Relaxed crystal structures

Y4Ti3SnO14 (R-3m), relaxed in r2SCAN:
{"group": "R-3m", "cell": {"a": 7.197, "c": 17.6}, "sites": [["Y", "3a", 0, 0, 0], ["Y", "9d", 0.5, 0, 0.5], ["Ti", "9e", 0.5, 0, 0], ["Sn", "3b", 0, 0, 0.5], ["O", "6c", 0, 0, 0.1241], ["O", "18h", 0.1353, 0.8647, 0.69], ["O", "18h", 0.1437, 0.8563, 0.4439]]}

Ti3SnO8 (P2), relaxed in r2SCAN:
{"group": "P2", "cell": {"a": 4.599, "b": 5.589, "c": 4.97, "beta": 90.49}, "sites": [["Ti", "1a", 0, 0, 0], ["Ti", "1b", 0, 0.658, 0.5], ["Ti", "1c", 0.5, 0.5131, 0], ["Sn", "1d", 0.5, 0.1578, 0.5], ["O", "2e", 0.2188, 0.9296, 0.6772], ["O", "2e", 0.2324, 0.7054, 0.175], ["O", "2e", 0.2651, 0.2091, 0.155], ["O", "2e", 0.2694, 0.4453, 0.6739]]}

Ti2Sn3O10 (Cmm2), relaxed in r2SCAN:
{"group": "Cmm2", "cell": {"a": 6.634, "b": 6.643, "c": 15.552}, "sites": [["Ti", "2a", 0, 0, 0], ["Ti", "2a", 0, 0, 0.1942], ["Ti", "2a", 0, 0, 0.5923], ["Ti", "2b", 0, 0.5, 0.4989], ["Sn", "2a", 0, 0, 0.3975], ["Sn", "2a", 0, 0, 0.7962], ["Sn", "2b", 0, 0.5, 0.0977], ["Sn", "2b", 0, 0.5, 0.2973], ["Sn", "2b", 0, 0.5, 0.692], ["Sn", "2b", 0, 0.5, 0.8984], ["O", "4d", 0.297, 0, 0.1965], ["O", "4d", 0.2971, 0, 0.9987], ["O", "4d", 0.3008, 0, 0.5899], ["O", "4d", 0.3058, 0, 0.7954], ["O", "4d", 0.3085, 0, 0.4012], ["O", "4e", 0, 0.1869, 0.0973], ["O", "4e", 0, 0.1912, 0.2928], ["O", "4e", 0, 0.191, 0.6906], ["O", "4e", 0, 0.1909, 0.9018], ["O", "4e", 0, 0.1989, 0.5008]]}

PbTi2SnO6 (Amm2), relaxed in r2SCAN:
{"group": "Amm2", "cell": {"a": 3.819, "b": 7.607, "c": 9.252}, "sites": [["Pb", "2a", 0, 0, 0], ["Ti", "4e", 0.5, 0.2514, 0.2698], ["Sn", "2a", 0, 0, 0.4761], ["O", "2b", 0.5, 0, 0.3413], ["O", "2b", 0.5, 0, 0.8169], ["O", "4d", 0, 0.2376, 0.328], ["O", "4e", 0.5, 0.2271, 0.0846]]}

PbTi2SnO6 (P4/mmm), relaxed in r2SCAN:
{"group": "P4/mmm", "cell": {"a": 5.551, "c": 3.925}, "sites": [["Pb", "1a", 0, 0, 0], ["Sn", "1c", 0.5, 0.5, 0], ["Ti", "2e", 0, 0.5, 0.5], ["O", "2f", 0, 0.5, 0], ["O", "4k", 0.251, 0.251, 0.5]]}

TiSn(BO3)2 (R-3), relaxed in r2SCAN:
{"group": "R-3", "cell": {"a": 4.898, "c": 16.073}, "sites": [["Ti", "3a", 0, 0, 0], ["Sn", "3b", 0, 0, 0.5], ["B", "6c", 0, 0, 0.264], ["O", "18f", 0.0266, 0.4233, 0.4048]]}
